Relaxed structures from a DFT study of Mo3P (I-42m)

They can include metastable forms and reference structures, such as a clean host or a free molecule. Learned potentials proposed many of the starting structures, and made any amorphous part.

A crystal (Mo3P), relaxed in rev-vdW-DF2:
{"group": "I-42m", "cell": {"a": 9.806, "c": 4.829}, "sites": [["Mo", "8f", 0, 0.3547, 0], ["Mo", "8i", 0.0924, 0.0924, 0.7679], ["Mo", "8i", 0.2012, 0.2012, 0.2671], ["P", "8g", 0, 0.2917, 0.5]]}

A crystal (Mo3P), relaxed in rev-vdW-DF2:
{"group": "I-42m", "cell": {"a": 9.806, "c": 4.829}, "sites": [["Mo", "8f", 0, 0.3547, 0], ["Mo", "8i", 0.0924, 0.0924, 0.7678], ["Mo", "8i", 0.2012, 0.2012, 0.2671], ["P", "8g", 0, 0.2917, 0.5]]}
